Relaxed structures from a DFT study of gaseous AlMe2(GeH3); name: (germyl)dimethylaluminium

They can include metastable forms and fragments. An ion may have rearranged or come apart. Learned potentials proposed many of the starting structures.

The neutral form of AlMe2(GeH3) (1 Al, 2 C, 1 Ge and 9 H atoms, singlet), relaxed in ωB97X-D3(BJ):
13
pbc="F F F"
Al 0.204 0.066 0.06
C 1.394 0.727 -1.338
H 1.707 -0.104 -1.997
H 2.307 1.208 -0.951
H 0.877 1.452 -1.991
C 0.699 0.14 1.946
H 0.605 1.178 2.315
H 0.069 -0.492 2.592
H 1.753 -0.149 2.103
Ge -1.996 -0.846 -0.581
H -3.148 0.098 -0.168
H -2.166 -1.082 -2.096
H -2.305 -2.195 0.105

The cation of AlMe2(GeH3) (1 Al, 2 C, 1 Ge and 9 H atoms, charge +1, doublet), relaxed in ωB97X-D3(BJ):
13
pbc="F F F"
Al 0.506 0.211 0.135
C 1.351 0.567 -1.552
H 1.283 -0.296 -2.234
H 2.417 0.799 -1.388
H 0.88 1.43 -2.051
C 0.565 0.162 2.053
H -0.11 0.92 2.485
H 0.263 -0.822 2.446
H 1.592 0.375 2.395
Ge -2.01 -0.74 -0.523
H -2.865 -0.342 0.675
H -2.309 -0.061 -1.855
H -1.566 -2.202 -0.588

The anion of AlMe2(GeH3) (1 Al, 2 C, 1 Ge and 9 H atoms, charge -1, doublet), relaxed in ωB97X-D3(BJ):
13
pbc="F F F"
Al 0.653 0.076 0.508
C -0.376 -1.39 1.421
H -0.425 -1.239 2.516
H 0.064 -2.388 1.245
H -1.418 -1.416 1.046
C -0.241 1.859 0.758
H -0.278 2.155 1.823
H 0.269 2.67 0.207
H -1.286 1.817 0.392
Ge 0.738 -0.427 -1.956
H 1.512 0.595 -2.856
H 1.417 -1.778 -2.367
H -0.628 -0.534 -2.736

The neutral form of AlMe(GeH3) (1 Al, 1 C, 1 Ge and 6 H atoms, doublet), relaxed in ωB97X-D3(BJ):
9
pbc="F F F"
Al -0.772 -0.433 0.833
C 0.459 0.82 1.715
H 0.287 0.948 2.785
H 1.491 0.477 1.571
H 0.382 1.803 1.235
Ge -0.495 -0.824 -1.606
H -1.772 -0.44 -2.377
H 0.667 -0.038 -2.249
H -0.246 -2.313 -1.907

The cation of AlMe(GeH3) (1 Al, 1 C, 1 Ge and 6 H atoms, charge +1, singlet), relaxed in ωB97X-D3(BJ):
9
pbc="F F F"
Al 0.057 0.112 0.218
C 0.532 0.912 1.883
H -0.114 0.546 2.687
H 1.569 0.675 2.142
H 0.433 2.001 1.833
Ge -0.547 -0.936 -1.932
H -1.99 -0.519 -2.182
H 0.436 -0.36 -2.943
H -0.376 -2.432 -1.705

The anion of AlMe(GeH3) (1 Al, 1 C, 1 Ge and 6 H atoms, charge -1, singlet), relaxed in ωB97X-D3(BJ):
9
pbc="F F F"
Al 0.288 -0.703 -1.576
C -0.945 0.873 -1.154
H -1.476 1.249 -2.036
H -0.369 1.707 -0.726
H -1.697 0.597 -0.4
Ge 0.949 -0.907 0.936
H 1.456 0.406 1.642
H 2.039 -1.928 1.425
H -0.244 -1.296 1.889
